Relaxed structures from a DFT study of these cases:
- tricarbonyl(trimethylenemethane)ruthenium adsorbed on a full inhibitor layer of bis(dimethylamino)dimethylsilane (bound by SiMe2(NMe2)2 + H* → SiC4H12N* + C2H7N; 1.7 per nm²) on amorphous HfO2 with 6.7 OH per nm²
- the reaction Ru(tmm)(CO)3 → Ru(tmm)(CO)2* + CO (Ru(tmm)(CO)3 = tricarbonyl(trimethylenemethane)ruthenium) at a full inhibitor layer of bis(dimethylamino)dimethylsilane (bound by SiMe2(NMe2)2 + H* → SiC4H12N* + C2H7N; 1.7 per nm²) on amorphous HfO2 with 6.7 OH per nm²
- the reaction O-H* + Ru(tmm)(CO)3 → O-Ru(CO)3(tmm·H)* (Ru(tmm)(CO)3 = tricarbonyl(trimethylenemethane)ruthenium) at a full inhibitor layer of bis(dimethylamino)dimethylsilane (bound by SiMe2(NMe2)2 + H* → SiC4H12N* + C2H7N; 1.7 per nm²) on amorphous HfO2 with 6.7 OH per nm²
- the reaction [C4H12NSi]* + Ru(tmm)(CO)3 → [C4H12NSi]Ru(tmm)(CO)2* + CO (Ru(tmm)(CO)3 = tricarbonyl(trimethylenemethane)ruthenium) at a full inhibitor layer of bis(dimethylamino)dimethylsilane (bound by SiMe2(NMe2)2 + H* → SiC4H12N* + C2H7N; 1.7 per nm²) on amorphous HfO2 with 6.7 OH per nm²
- tricarbonyl(trimethylenemethane)ruthenium adsorbed on a full inhibitor layer of bis(dimethylamino)dimethylsilane (bound by SiMe2(NMe2)2 + H* → SiC4H12N* + C2H7N; 1.7 per nm²), less one molecule per cell, on amorphous HfO2 with 6.7 OH per nm²
- the reaction O-H* + Ru(tmm)(CO)3 → O-Ru(CO)3(tmm·H)* (Ru(tmm)(CO)3 = tricarbonyl(trimethylenemethane)ruthenium) at a full inhibitor layer of bis(dimethylamino)dimethylsilane (bound by SiMe2(NMe2)2 + H* → SiC4H12N* + C2H7N; 1.7 per nm²), less one molecule per cell, on amorphous HfO2 with 6.7 OH per nm²
- the reaction Ru(tmm)(CO)3 → Ru(tmm)(CO)2* + CO (Ru(tmm)(CO)3 = tricarbonyl(trimethylenemethane)ruthenium) at a full inhibitor layer of bis(dimethylamino)dimethylsilane (bound by SiMe2(NMe2)2 + H* → SiC4H12N* + C2H7N; 1.7 per nm²), less one molecule per cell, on amorphous HfO2 with 6.7 OH per nm²
- the reaction [C4H12NSi]* + Ru(tmm)(CO)3 → [C4H12NSi]Ru(tmm)(CO)2* + CO (Ru(tmm)(CO)3 = tricarbonyl(trimethylenemethane)ruthenium) at a full inhibitor layer of bis(dimethylamino)dimethylsilane (bound by SiMe2(NMe2)2 + H* → SiC4H12N* + C2H7N; 1.7 per nm²), less one molecule per cell, on amorphous HfO2 with 6.7 OH per nm²

They can include metastable forms and reference structures, such as a clean host or a free molecule. Learned potentials proposed many of the starting structures, and made any amorphous part.

A slab (C11H31Hf28NO66RuSi), relaxed in r2SCAN+rVV10 with the first 49 atoms held:
139
Lattice="11.0452 0 0 -0.3012 10.8186 0 0 0 30" pbc="T T F"
H 3.936 6.808 6
O 4.147 7.473 6.655
H 0.503 1.544 7.021
H 2.618 3.776 7.005
O 1.034 0.885 7.479
O 1.971 3.436 7.627
H 6.892 8.544 7.691
O 1.544 9.102 7.87
O 9.528 8.735 8.066
Hf 3.057 7.979 8.209
H 4.377 10.627 8.22
O 2.018 6.307 8.3
O 4.565 9.685 8.312
O 6.901 8.257 8.61
Hf -0.088 9.996 8.559
O 10.165 4.413 8.75
Hf 2.333 1.742 8.914
O 4.261 1.958 8.916
Hf 1.026 4.792 8.981
H 6.879 6.044 8.958
O 9.872 0.572 9.287
O 6.962 5.309 9.578
O 7.571 2.533 9.751
Hf 8.725 8.243 9.782
O 1.72 0.124 9.932
Hf 5.617 9.168 10.042
O 1.548 3.061 10.13
Hf 8.717 4.309 10.109
O 3.958 7.954 10.117
Hf 5.618 2.347 10.356
O 9.403 6.454 10.389
O 10.53 9.066 10.431
O 5.564 0.263 10.567
Hf 8.797 1.012 10.78
O 7.66 9.826 10.836
O 0.983 5.385 10.872
O 5.046 4.194 10.951
O 6.887 7.56 10.973
O 9.74 2.813 11.216
Hf 6.206 5.764 11.69
O 1.466 8.172 11.661
Hf 0.733 10.249 11.7
Hf -0.152 6.857 11.828
Hf 0.517 3.438 11.92
O 7.726 4.499 11.956
O 4.279 2.079 12.061
O 6.846 1.814 12.203
Hf 3.387 7.977 12.179
O 5.192 9.052 12.168
O 9.968 0.171 12.256
O 4.18 6.126 12.341
O 1 1.489 12.35
Hf 5.163 0.301 12.637
O 10.278 5.046 12.584
O 2.785 10.187 12.561
Hf 7.384 8.693 12.743
Hf 4.041 3.966 12.816
O 9.413 8.101 12.798
O 2.071 4.007 13.139
O 6.744 6.892 13.463
O 6.716 10.469 13.468
Hf 7.482 3.154 13.588
O 5.805 4.309 13.613
O 0.449 9.911 13.729
O 0.415 6.86 13.93
Hf 10.772 1.065 13.984
O -0.068 3.161 14.178
O 8.857 1.745 14.283
O 3.011 8.11 14.274
O 4.493 0.012 14.546
Hf 10.242 5.16 14.565
Hf 10.16 8.608 14.746
Hf 2.256 10.07 14.746
O 3.846 2.77 14.844
O 8.293 4.713 14.828
O 7.924 8.762 14.85
O 6.541 1.895 15.019
H 5.728 4.951 14.971
Hf 7.893 0.149 15.135
O 1.516 1.239 15.083
Hf 1.867 3.301 15.075
O 3.253 5.247 15.086
Hf 7.457 6.686 15.367
Hf 1.94 6.785 15.435
O 9.609 10.525 15.389
O 9.491 6.847 15.586
O 0.746 5.015 15.831
Hf 4.856 1.446 15.949
O 5.83 5.403 15.879
O 0.99 8.638 15.874
O 6.529 0.029 16.726
O 3.307 0.09 16.68
Hf 4.131 4.866 16.926
O 6.907 7.529 17.097
H 6.115 9.956 17.088
H 2.605 0.454 17.23
O 2.41 3.535 17.155
O 2.781 6.418 17.344
H 7.969 2.763 17.436
O 4.938 2.918 17.419
H 1.661 4.102 17.391
H 3.89 8.669 17.373
H 7.709 4.497 17.517
H 6.345 6.979 17.657
H 5.671 3.014 18.117
C 7.934 3.618 18.121
H 1.528 9.222 18.068
O 10.007 6.067 18.171
C 0.067 6.241 18.386
C 4.194 8.697 18.414
H 8.926 3.744 18.573
O 5.116 5.436 18.633
H 5.003 7.997 18.59
H 4.554 9.712 18.618
N 6.898 3.417 19.133
C 1.738 8.83 19.057
Ru 1.765 6.589 19.214
H 7.343 1.38 19.345
H 7.848 6.607 19.331
C 3.074 8.463 19.365
C 2.134 4.774 19.776
Si 6.12 4.871 19.778
H 1.069 9.15 19.849
C 7.207 2.267 19.974
C 7.378 6.176 20.216
O 2.227 3.749 20.268
C 3.342 7.686 20.505
H 8.131 2.411 20.552
H 4.335 7.268 20.604
H 6.394 2.066 20.669
C 0.78 6.788 20.78
H 6.904 6.996 20.763
H 8.162 5.767 20.86
H 4.589 3.469 21.17
C 5.228 4.338 21.328
H 2.807 7.846 21.434
H 4.593 5.147 21.698
O 0.153 6.909 21.73
H 5.941 4.096 22.12

A slab (C4H25Hf28NO63Si), relaxed in r2SCAN+rVV10 with the first 49 atoms held:
122
Lattice="11.0452 0 0 -0.3012 10.8186 0 0 0 30" pbc="T T F"
H 3.936 6.808 6
O 4.147 7.473 6.655
H 0.503 1.544 7.021
H 2.618 3.776 7.005
O 1.034 0.885 7.479
O 1.971 3.436 7.627
H 6.892 8.544 7.691
O 1.544 9.102 7.87
O 9.528 8.735 8.066
Hf 3.057 7.979 8.209
H 4.377 10.627 8.22
O 2.018 6.307 8.3
O 4.565 9.685 8.312
O 6.901 8.257 8.61
Hf -0.088 9.996 8.559
O 10.165 4.413 8.75
Hf 2.333 1.742 8.914
O 4.261 1.958 8.916
Hf 1.026 4.792 8.981
H 6.879 6.044 8.958
O 9.872 0.572 9.287
O 6.962 5.309 9.578
O 7.571 2.533 9.751
Hf 8.725 8.243 9.782
O 1.72 0.124 9.932
Hf 5.617 9.168 10.042
O 1.548 3.061 10.13
Hf 8.717 4.309 10.109
O 3.958 7.954 10.117
Hf 5.618 2.347 10.356
O 9.403 6.454 10.389
O 10.53 9.066 10.431
O 5.564 0.263 10.567
Hf 8.797 1.012 10.78
O 7.66 9.826 10.836
O 0.983 5.385 10.872
O 5.046 4.194 10.951
O 6.887 7.56 10.973
O 9.74 2.813 11.216
Hf 6.206 5.764 11.69
O 1.466 8.172 11.661
Hf 0.733 10.249 11.7
Hf -0.152 6.857 11.828
Hf 0.517 3.438 11.92
O 7.726 4.499 11.956
O 4.279 2.079 12.061
O 6.846 1.814 12.203
Hf 3.387 7.977 12.179
O 5.192 9.052 12.168
O 9.96 0.164 12.262
O 0.984 1.479 12.341
O 4.173 6.114 12.332
O 2.795 10.178 12.549
Hf 5.153 0.299 12.636
O 10.296 5.039 12.596
Hf 7.387 8.699 12.741
Hf 4.03 3.996 12.779
O 9.41 8.092 12.795
O 2.085 3.893 13.154
O 6.739 6.889 13.464
O 6.695 10.46 13.484
Hf 7.485 3.129 13.605
O 5.785 4.259 13.604
O 0.454 9.905 13.731
O 0.396 6.869 13.92
Hf 10.791 1.062 13.99
O -0.07 3.156 14.223
O 3.019 8.111 14.244
O 8.864 1.729 14.262
O 4.441 0.138 14.531
Hf 10.231 5.154 14.581
O 8.286 4.704 14.81
Hf 10.164 8.599 14.755
O 7.943 8.765 14.836
Hf 2.257 10.088 14.759
H 5.795 4.898 14.901
O 3.207 5.205 15.021
Hf 7.912 0.134 15.136
O 1.569 1.226 15.073
O 6.568 1.873 15.084
Hf 1.864 3.325 15.147
O 3.896 2.856 15.216
Hf 7.433 6.704 15.368
Hf 1.933 6.801 15.375
O 9.628 10.522 15.395
O 9.47 6.841 15.622
O 0.75 5.045 15.824
O 5.875 5.337 15.826
O 0.997 8.619 15.864
Hf 4.927 1.355 16.081
O 3.116 10.702 16.708
O 6.251 10.724 16.712
Hf 4.203 4.662 16.792
O 6.683 7.635 16.98
H 6.15 9.803 17.014
O 2.368 3.577 17.232
O 2.963 6.448 17.18
H 2.502 10.791 17.443
H 6.088 7.123 17.544
O 5.048 2.817 17.558
H 1.692 4.16 17.598
H 7.552 4.564 17.561
H 8.206 2.957 17.842
H 3.148 6.947 17.978
H 5.722 2.995 18.294
C 7.922 3.892 18.338
O 5.02 5.456 18.482
H 8.822 4.328 18.792
N 6.868 3.639 19.321
H 7.622 6.796 19.445
H 7.616 1.75 19.846
Si 5.897 5.048 19.781
C 7.304 2.682 20.329
C 6.999 6.465 20.279
H 6.404 7.325 20.597
H 8.156 3.05 20.918
H 4.218 3.627 20.911
H 6.488 2.449 21.012
H 7.655 6.191 21.11
C 4.79 4.519 21.181
H 4.072 5.316 21.389
H 5.33 4.314 22.108

A slab (C11H31Hf28NO66RuSi), relaxed in r2SCAN+rVV10 with the first 49 atoms held:
139
Lattice="11.0452 0 0 -0.3012 10.8186 0 0 0 30" pbc="T T F"
H 3.936 6.808 6
O 4.147 7.473 6.655
H 0.503 1.544 7.021
H 2.618 3.776 7.005
O 1.034 0.885 7.479
O 1.971 3.436 7.627
H 6.892 8.544 7.691
O 1.544 9.102 7.87
O 9.528 8.735 8.066
Hf 3.057 7.979 8.209
H 4.377 10.627 8.22
O 2.018 6.307 8.3
O 4.565 9.685 8.312
O 6.901 8.257 8.61
Hf -0.088 9.996 8.559
O 10.165 4.413 8.75
Hf 2.333 1.742 8.914
O 4.261 1.958 8.916
Hf 1.026 4.792 8.981
H 6.879 6.044 8.958
O 9.872 0.572 9.287
O 6.962 5.309 9.578
O 7.571 2.533 9.751
Hf 8.725 8.243 9.782
O 1.72 0.124 9.932
Hf 5.617 9.168 10.042
O 1.548 3.061 10.13
Hf 8.717 4.309 10.109
O 3.958 7.954 10.117
Hf 5.618 2.347 10.356
O 9.403 6.454 10.389
O 10.53 9.066 10.431
O 5.564 0.263 10.567
Hf 8.797 1.012 10.78
O 7.66 9.826 10.836
O 0.983 5.385 10.872
O 5.046 4.194 10.951
O 6.887 7.56 10.973
O 9.74 2.813 11.216
Hf 6.206 5.764 11.69
O 1.466 8.172 11.661
Hf 0.733 10.249 11.7
Hf -0.152 6.857 11.828
Hf 0.517 3.438 11.92
O 7.726 4.499 11.956
O 4.279 2.079 12.061
O 6.846 1.814 12.203
Hf 3.387 7.977 12.179
O 5.192 9.052 12.168
O 9.965 0.16 12.253
O 0.984 1.481 12.338
O 4.175 6.112 12.331
O 2.796 10.167 12.542
Hf 5.162 0.298 12.638
O 10.3 5.036 12.599
Hf 7.389 8.723 12.744
Hf 4.021 4.001 12.761
O 9.409 8.09 12.785
O 2.085 3.875 13.172
O 6.746 6.891 13.457
O 6.684 10.466 13.512
Hf 7.467 3.122 13.618
O 5.762 4.252 13.612
O 0.451 9.899 13.725
O 0.385 6.866 13.929
Hf 10.795 1.063 13.98
O 8.86 1.721 14.234
O -0.076 3.154 14.246
O 3.011 8.099 14.243
O 4.403 0.169 14.517
Hf 10.216 5.149 14.586
Hf 10.161 8.585 14.75
O 8.27 4.69 14.809
O 7.965 8.774 14.825
Hf 2.243 10.075 14.758
H 5.75 4.892 14.923
O 1.568 1.225 15.072
O 6.558 1.875 15.107
O 3.195 5.189 15.052
Hf 7.927 0.143 15.185
Hf 1.862 3.328 15.179
O 3.895 2.856 15.333
Hf 7.389 6.705 15.342
Hf 1.93 6.793 15.39
O 9.653 10.517 15.385
O 9.431 6.837 15.624
O 0.73 5.054 15.837
O 5.844 5.331 15.845
O 0.99 8.608 15.866
Hf 4.927 1.288 16.096
O 6.423 7.812 16.735
O 3.103 10.643 16.7
O 6.169 10.623 16.654
Hf 4.19 4.629 16.841
H 6.065 9.659 16.831
C 8.992 1.611 17.049
O 3.006 6.458 17.189
H 5.748 7.357 17.249
O 2.329 3.599 17.274
H 2.516 10.663 17.461
O 9.727 2.267 17.593
O 5.004 2.734 17.626
H 1.649 4.173 17.646
H 7.359 4.487 17.617
H 8.002 6.151 17.821
H 2.977 6.891 18.045
H 9.043 4.763 18.131
H 10.577 6.31 18.136
C 8.02 5.129 18.21
H 8.88 8.12 18.379
H 5.327 2.82 18.525
O 5.044 5.275 18.559
C -0.173 6.498 19.162
H 6.57 8.147 19.172
C 9.244 8.282 19.389
H 0.739 6.013 19.498
H 4.85 7.987 19.542
H 7.016 3.113 19.59
N 7.619 5.169 19.63
Si 5.916 5.817 19.819
C 5.857 7.677 19.846
C 10.514 7.745 19.757
H 8.904 9.19 19.874
H 8.715 3.403 19.984
C 7.703 3.781 20.134
Ru 9.212 6.45 20.729
H 6.03 8.068 20.849
H 7.471 3.742 21.194
C 10.825 7.849 21.156
H 5.032 4.062 21.352
C 5.233 5.133 21.407
H 0.688 7.386 21.522
H 4.28 5.63 21.612
C 9.932 5.044 21.739
H 10.505 8.732 21.695
C 8.119 7.08 22.112
H 5.882 5.319 22.264
O 10.479 4.245 22.365
O 7.559 7.539 23.011

A slab (C10H31Hf28NO65RuSi), relaxed in r2SCAN+rVV10 with the first 49 atoms held:
137
Lattice="11.0452 0 0 -0.3012 10.8186 0 0 0 30" pbc="T T F"
H 3.936 6.808 6
O 4.147 7.473 6.655
H 0.503 1.544 7.021
H 2.618 3.776 7.005
O 1.034 0.885 7.479
O 1.971 3.436 7.627
H 6.892 8.544 7.691
O 1.544 9.102 7.87
O 9.528 8.735 8.066
Hf 3.057 7.979 8.209
H 4.377 10.627 8.22
O 2.018 6.307 8.3
O 4.565 9.685 8.312
O 6.901 8.257 8.61
Hf -0.088 9.996 8.559
O 10.165 4.413 8.75
Hf 2.333 1.742 8.914
O 4.261 1.958 8.916
Hf 1.026 4.792 8.981
H 6.879 6.044 8.958
O 9.872 0.572 9.287
O 6.962 5.309 9.578
O 7.571 2.533 9.751
Hf 8.725 8.243 9.782
O 1.72 0.124 9.932
Hf 5.617 9.168 10.042
O 1.548 3.061 10.13
Hf 8.717 4.309 10.109
O 3.958 7.954 10.117
Hf 5.618 2.347 10.356
O 9.403 6.454 10.389
O 10.53 9.066 10.431
O 5.564 0.263 10.567
Hf 8.797 1.012 10.78
O 7.66 9.826 10.836
O 0.983 5.385 10.872
O 5.046 4.194 10.951
O 6.887 7.56 10.973
O 9.74 2.813 11.216
Hf 6.206 5.764 11.69
O 1.466 8.172 11.661
Hf 0.733 10.249 11.7
Hf -0.152 6.857 11.828
Hf 0.517 3.438 11.92
O 7.726 4.499 11.956
O 4.279 2.079 12.061
O 6.846 1.814 12.203
Hf 3.387 7.977 12.179
O 5.192 9.052 12.168
O 9.953 0.164 12.266
O 0.978 1.478 12.338
O 4.174 6.112 12.33
O 2.796 10.174 12.543
Hf 5.149 0.298 12.634
O 10.299 5.037 12.597
Hf 7.393 8.711 12.735
Hf 4.023 4.003 12.763
O 9.412 8.089 12.784
O 2.088 3.876 13.168
O 6.742 6.889 13.454
O 6.687 10.463 13.486
Hf 7.472 3.124 13.616
O 5.766 4.251 13.611
O 0.45 9.903 13.729
O 0.389 6.868 13.927
Hf 10.793 1.066 13.995
O -0.069 3.158 14.238
O 3.012 8.101 14.24
O 8.861 1.732 14.261
O 4.423 0.148 14.527
Hf 10.22 5.153 14.582
O 8.272 4.702 14.801
Hf 10.161 8.595 14.754
O 7.96 8.772 14.812
Hf 2.245 10.078 14.765
H 5.752 4.898 14.917
O 3.199 5.192 15.048
Hf 7.917 0.132 15.138
O 1.576 1.225 15.07
O 6.562 1.87 15.098
Hf 1.867 3.332 15.176
O 3.901 2.855 15.321
Hf 7.399 6.702 15.343
Hf 1.933 6.794 15.388
O 9.634 10.523 15.395
O 9.441 6.842 15.624
O 0.736 5.053 15.83
O 5.847 5.337 15.838
O 0.995 8.614 15.866
Hf 4.931 1.3 16.092
O 3.116 10.652 16.706
O 6.243 10.681 16.689
Hf 4.196 4.642 16.843
O 6.496 7.79 16.782
H 6.148 9.731 16.919
O 3.006 6.459 17.189
O 2.338 3.605 17.268
H 5.84 7.336 17.322
H 2.53 10.684 17.467
O 4.996 2.744 17.62
H 1.659 4.18 17.642
H 7.315 4.354 17.589
H 8.112 5.946 17.797
H 2.969 6.889 18.046
H 9.017 4.463 18.099
H 10.654 5.978 18.122
C 8.033 4.926 18.184
H 9.067 7.88 18.393
H 5.358 2.821 18.505
O 5.071 5.289 18.547
C -0.083 6.137 19.149
H 6.777 8.049 19.221
C 9.442 8.008 19.404
H 0.802 5.597 19.476
H 6.897 2.98 19.601
N 7.643 4.993 19.608
H 5.049 7.978 19.584
Si 5.984 5.746 19.814
C 10.68 7.396 19.76
H 8.622 3.153 19.935
C 6.036 7.605 19.882
H 9.155 8.928 19.902
C 7.644 3.603 20.115
Ru 9.313 6.163 20.72
H 6.228 7.962 20.894
H 7.443 3.583 21.182
C -0.042 7.464 21.158
H 5.007 4.017 21.325
C 5.257 5.077 21.389
H 0.841 6.945 21.513
H 4.328 5.619 21.588
C 9.956 4.707 21.711
H 10.737 8.357 21.71
C 8.265 6.834 22.119
O 10.461 3.875 22.33
H 5.907 5.227 22.253
O 7.737 7.312 23.027
